Relaxed crystal structures

HfVI6 (P-31m), relaxed in r2SCAN+rVV10:
{"group": "P-31m", "cell": {"a": 7.173, "c": 6.689}, "sites": [["Hf", "1a", 0, 0, 0], ["V", "1b", 0, 0, 0.5], ["I", "6k", 0.3187, 0, 0.252]]}

CsVI3 (P63/mmc), relaxed in HSE06+D3:
{"group": "P6_3/mmc", "cell": {"a": 8.005, "c": 6.608}, "sites": [["Cs", "2d", "1/3", "2/3", 0.75], ["V", "2a", 0, 0, 0], ["I", "6h", 0.1651, 0.3302, 0.25]]}

VTcI6 (P31m), relaxed in r2SCAN+rVV10:
{"group": "P31m", "cell": {"a": 7.066, "c": 6.49}, "sites": [["V", "1a", 0, 0, 0], ["Tc", "1a", 0, 0, 0.4636], ["I", "3c", 0.3079, 0, 0.7246], ["I", "3c", 0.6781, 0, 0.2352]]}

HfMoI7 (Cm), relaxed in r2SCAN+rVV10:
{"group": "Cm", "cell": {"a": 7.059, "b": 29.067, "c": 6.66, "beta": 90.86}, "sites": [["Hf", "4b", 0, 0.2056, 0], ["Mo", "2a", 0.4977, 0, 0.0089], ["Mo", "2a", 0.4977, 0, 0.4899], ["I", "2a", 0.1753, 0, 0.2447], ["I", "2a", 0.8119, 0, 0.754], ["I", "4b", 0.1589, 0.4321, 0.2517], ["I", "4b", 0.1611, 0.1444, 0.2541], ["I", "4b", 0.1711, 0.283, 0.2411], ["I", "4b", 0.3292, 0.2169, 0.7594], ["I", "4b", 0.3386, 0.3557, 0.7465], ["I", "4b", 0.3403, 0.0661, 0.7473]]}

HfWI7 (Cm), relaxed in r2SCAN+rVV10:
{"group": "Cm", "cell": {"a": 7.074, "b": 29.129, "c": 6.522, "beta": 90.68}, "sites": [["Hf", "4b", 0, 0.2057, 0], ["W", "2a", 0.4914, 0, 0.0331], ["W", "2a", 0.4916, 0, 0.463], ["I", "2a", 0.157, 0, 0.2443], ["I", "2a", 0.7949, 0, 0.7517], ["I", "4b", 0.1577, 0.4294, 0.2498], ["I", "4b", 0.1615, 0.1442, 0.2562], ["I", "4b", 0.1704, 0.2829, 0.2451], ["I", "4b", 0.3302, 0.2167, 0.7562], ["I", "4b", 0.3368, 0.3559, 0.7457], ["I", "4b", 0.3396, 0.0638, 0.7466]]}

HfMoI7 (C2/m), relaxed in r2SCAN+rVV10:
{"group": "C2/m", "cell": {"a": 7.021, "b": 28.721, "c": 6.802, "beta": 88.18}, "sites": [["Mo", "4g", 0, 0.0686, 0], ["Hf", "4g", 0.5, 0.1492, 0], ["I", "4i", 0.838, 0, 0.2448], ["I", "8j", 0.3226, 0.0717, 0.2323], ["I", "8j", 0.8262, 0.1378, 0.2399], ["I", "8j", 0.3396, 0.2113, 0.2535]]}

HfMoI7 (C2/m), relaxed in r2SCAN+rVV10:
{"group": "C2/m", "cell": {"a": 7.035, "b": 28.792, "c": 7.177, "beta": 108.6}, "sites": [["Mo", "4g", 0, 0.0683, 0], ["Hf", "4g", 0.5, 0.149, 0], ["I", "4i", 0.2328, 0, 0.2468], ["I", "8j", 0.7473, 0.0719, 0.2323], ["I", "8j", 0.2449, 0.1372, 0.2394], ["I", "8j", 0.7313, 0.2111, 0.2553]]}
